Relaxed structures: P42/ncm AuBr(001) on Pm-3m BaSnO3(100)

1 cell of AuBr(001) on 1 of BaSnO3(100), with [010] along [010]; the film is strained by −1.4% and −1.4% in the plane and +1.8% along its normal. The learned potential PET-MAD placed the film on the substrate, for up to three pairs of terminations. DFT then relaxed up to 6 Å on each side of the interface, with the rest of the substrate held and the rest of the film rigid, and the same atoms of each slab alone.

The interface (6 Au, 5 Ba, 6 Br, 15 O and 5 Sn atoms), relaxed in r2SCAN+rVV10:
37
Lattice="4.1233 0 0 0 4.1233 0 0 0 51.2" pbc="T T F"
Sn 2.06 2.06 6.576
O 4.122 2.059 6.558
O 2.064 4.122 6.558
Ba 4.122 4.12 8.549
O 2.062 2.061 8.602
O 0.001 2.061 10.658
Sn 2.062 2.06 10.664
O 2.064 4.122 10.659
Ba 0 0 12.719
O 2.062 2.062 12.719
O 2.062 0 14.781
O 0 2.062 14.781
Sn 2.062 2.062 14.781
Ba 0 0 16.842
O 2.062 2.062 16.842
O 2.062 0 18.904
O 0 2.062 18.904
Sn 2.062 2.062 18.904
Ba 0.001 0.001 20.95
O 2.062 2.062 20.962
O 2.065 0.001 23.02
O 0.001 2.064 23.02
Sn 2.064 2.064 23.034
Ba 0.012 0.014 24.995
O 2.05 2.051 25.064
Br 2.349 2.275 27.831
Au 1.353 1.261 29.912
Au 3.368 3.276 29.895
Br 0.296 0.199 31.898
Br 2.363 2.265 34.245
Au 3.396 1.244 36.261
Au 1.336 3.305 36.255
Br 0.302 0.209 38.268
Br 2.364 2.275 40.606
Au 1.331 1.234 42.615
Au 3.398 3.301 42.615
Br 0.304 0.207 44.637

The strained slab of P42/ncm AuBr(001) alone (6 Au and 6 Br atoms), relaxed in r2SCAN+rVV10:
12
Lattice="4.1233 0 0 0 4.1233 0 0 0 30.24" pbc="T T F"
Br 2.364 2.278 6.743
Au 1.34 1.244 8.765
Au 3.397 3.302 8.764
Br 0.308 0.213 10.775
Br 2.371 2.268 13.105
Au 3.403 1.246 15.121
Au 1.344 3.308 15.115
Br 0.31 0.212 17.128
Br 2.372 2.278 19.466
Au 1.339 1.237 21.475
Au 3.406 3.304 21.475
Br 0.312 0.21 23.497

The interface (6 Au, 5 Ba, 6 Br, 15 O and 5 Sn atoms), relaxed in r2SCAN+rVV10:
37
Lattice="4.1233 0 0 0 4.1233 0 0 0 51.2" pbc="T T F"
O 2.059 2.06 6.547
Ba 0.001 4.122 6.672
O 0 2.06 8.608
Sn 2.061 2.059 8.586
O 2.062 4.122 8.608
O 2.061 2.062 10.657
Ba 4.121 4.12 10.686
O 2.062 0 12.72
O 0 2.062 12.72
Sn 2.062 2.062 12.72
Ba 0 0 14.782
O 2.062 2.062 14.782
O 2.062 0 16.844
O 0 2.062 16.844
Sn 2.062 2.062 16.844
Ba 0 0 18.905
O 2.062 2.062 18.905
O 2.064 0 20.966
O 0.002 2.063 20.965
Sn 2.064 2.062 20.961
O 2.067 2.062 23.024
Ba 0.003 0.003 23.063
O 0.006 2.068 25.046
Sn 2.064 2.067 25.047
O 2.062 0.002 25.05
Br 3.518 0.662 27.871
Au 0.398 1.714 29.893
Au 2.47 3.785 29.894
Br 1.427 2.757 31.901
Br 3.499 0.697 34.242
Au 2.473 1.736 36.252
Au 0.408 3.798 36.258
Br 1.438 2.764 38.265
Br 3.5 0.707 40.603
Au 0.411 1.733 42.612
Au 2.467 3.789 42.612
Br 1.44 2.762 44.634
